Relaxed surfaces of Cs2KScF6 (Fm-3m)

Miller indices refer to the conventional cell with roughly a = 9.2 Å. A slab's termination, or an adsorbate's site, needn't be the most stable one. Unless it was free, the lattice is the bulk crystal's, which may come from another functional.

A (110) slab (8 Cs, 24 F, 4 K and 4 Sc atoms), relaxed in r2SCAN:
40
Lattice="6.4881 0 0 0 9.1756 0 0 0 28.9703" pbc="T T F"
F 1.708 0 8.45
F 4.78 0 8.45
K 3.244 4.588 9.59
Sc 3.244 0 9.671
Cs 0 2.025 9.705
Cs 0 7.151 9.705
F 3.244 2.048 9.785
F 3.244 7.127 9.785
F 1.843 0 11.209
F 4.646 0 11.209
F 1.4 4.588 11.272
F 5.088 4.588 11.272
Sc 0 4.588 12.741
F 0 2.567 12.78
F 0 6.609 12.78
Cs 3.244 2.248 12.873
Cs 3.244 6.927 12.873
K 0 0 12.992
F 1.441 4.588 14.154
F 5.047 4.588 14.154
F 1.803 0 14.816
F 4.685 0 14.816
K 3.244 4.588 15.978
Cs 0 2.34 16.098
Cs 0 6.836 16.098
Sc 3.244 0 16.229
F 3.244 2.021 16.191
F 3.244 7.155 16.191
F 1.844 0 17.698
F 4.645 0 17.698
F 1.402 4.588 17.762
F 5.087 4.588 17.762
F 0 2.54 19.185
F 0 6.636 19.185
Cs 3.244 2.563 19.265
Sc 0 4.588 19.299
Cs 3.244 6.612 19.265
K 0 0 19.381
F 1.536 4.588 20.52
F 4.952 4.588 20.52

A (111) slab (12 Cs, 36 F, 6 K and 6 Sc atoms), relaxed in r2SCAN:
60
Lattice="6.4881 0 0 0 11.2377 0 0 0 32.2725" pbc="T T F"
K 0 11.225 8.303
F 1.801 0.972 9.593
F 4.687 0.972 9.593
F 3.244 3.505 9.675
Cs 0 3.968 9.671
F 0 9.214 9.686
F 1.452 6.702 9.767
F 5.036 6.702 9.767
Cs 3.244 9.158 9.783
Sc 3.244 1.846 10.74
Sc 0 7.522 10.841
F 3.244 0.182 11.93
F 1.798 2.64 11.937
F 4.69 2.64 11.937
Cs 3.244 5.58 12.024
F 0 5.876 12.04
F 1.418 8.379 12.031
F 5.07 8.379 12.031
Cs 0 0.013 12.218
K 0 3.739 13.485
K 3.244 9.372 13.533
Cs 3.244 1.889 14.774
Cs 0 7.476 14.808
F 0 1.651 14.967
F 1.814 4.787 14.969
F 4.675 4.787 14.969
F 3.244 7.274 14.982
F 1.43 10.421 14.972
F 5.058 10.421 14.972
Sc 0 0 16.136
Sc 3.244 5.619 16.136
F 1.43 0.816 17.301
F 5.058 0.816 17.301
F 3.244 3.963 17.29
F 1.814 6.451 17.304
F 4.675 6.451 17.304
F 0 9.586 17.306
Cs 0 3.762 17.465
Cs 3.244 9.349 17.499
K 3.244 1.866 18.739
K 0 7.499 18.788
Cs 0 11.224 20.055
F 1.418 2.858 20.242
F 5.07 2.858 20.242
F 0 5.362 20.232
Cs 3.244 5.658 20.249
F 1.798 8.598 20.336
F 4.69 8.598 20.336
F 3.244 11.056 20.343
Sc 0 3.716 21.432
Sc 3.244 9.391 21.533
Cs 3.244 2.08 22.49
F 1.452 4.536 22.506
F 5.036 4.536 22.506
F 0 2.023 22.586
Cs 0 7.27 22.602
F 3.244 7.733 22.598
F 1.801 10.265 22.679
F 4.687 10.265 22.679
K 0 0.012 23.97

A (100) slab (6 Cs, 18 F, 3 K and 3 Sc atoms), relaxed in r2SCAN:
30
Lattice="6.4881 0 0 0 6.4881 0 0 0 30.1433" pbc="T T F"
F 0 0 8.461
Cs 3.244 0 8.523
Sc 0 0 10.441
F 1.494 1.387 10.502
F 4.994 1.387 10.502
F 1.494 5.101 10.502
F 4.994 5.101 10.502
K 3.244 3.244 10.556
F 0 0 12.483
Cs 0 3.244 12.725
Cs 3.244 0 12.827
F 3.244 3.244 13.05
K 0 0 15.072
F 1.817 1.816 15.072
F 4.671 1.816 15.072
Sc 3.244 3.244 15.072
F 1.817 4.672 15.072
F 4.671 4.672 15.072
F 3.244 3.244 17.094
Cs 3.244 0 17.316
Cs 0 3.244 17.419
F 0 0 17.66
F 1.494 1.387 19.641
F 4.994 1.387 19.641
K 3.244 3.244 19.588
F 1.494 5.101 19.641
F 4.994 5.101 19.641
Sc 0 0 19.702
Cs 3.244 0 21.62
F 0 0 21.682

A (210) slab (10 Cs, 30 F, 5 K and 5 Sc atoms), relaxed in r2SCAN with the first 20 atoms held:
50
Lattice="9.1756 0 0 -4.5878 10.2586 0 0 0 27.2983" pbc="T T F"
F 0 1.148 11.805
F -2.567 6.155 12.049
K 0 6.155 12.049
F 2.567 6.155 12.049
Sc 4.588 6.155 12.049
F 4.588 0.904 12.293
F 4.588 7.963 12.953
Cs 2.294 3.078 13.075
Cs 6.882 3.078 13.075
F 0 8.451 13.197
F 4.588 5.251 13.857
K 0 0 14.101
F 2.567 0 14.101
Sc 4.588 0 14.101
F 6.609 0 14.101
F 0 5.007 14.345
F 4.588 1.808 15.005
Cs -2.294 7.181 15.127
Cs 2.294 7.181 15.127
F 0 2.296 15.249
F 0 3.261 8.37
F 0 0.229 9.231
Cs -2.063 5.23 9.197
Cs 2.063 5.23 9.197
F 0 7.194 9.735
K 4.588 2.049 10.05
Sc 0 2.055 9.961
F 2.053 2.124 10.051
F 7.122 2.124 10.051
F 4.588 7.023 10.241
F 0 3.833 11.033
Cs -2.418 9.197 10.958
Cs 2.418 9.197 10.958
F 4.588 4.35 11.09
F 0 9.397 15.966
F 2.036 4.048 16.064
F 7.139 4.048 16.064
Sc 0 4.134 16.181
K 4.588 4.211 16.196
F 4.588 9.149 16.298
F 0 6.002 16.896
Cs 2.098 1.133 17.126
Cs 7.078 1.133 17.126
F 4.588 6.487 17.37
F 0 3.092 17.859
Sc 4.588 8.346 18.063
K 0 8.029 18.247
F -2.596 8.306 18.216
F 2.596 8.306 18.216
F 4.588 10.066 18.974
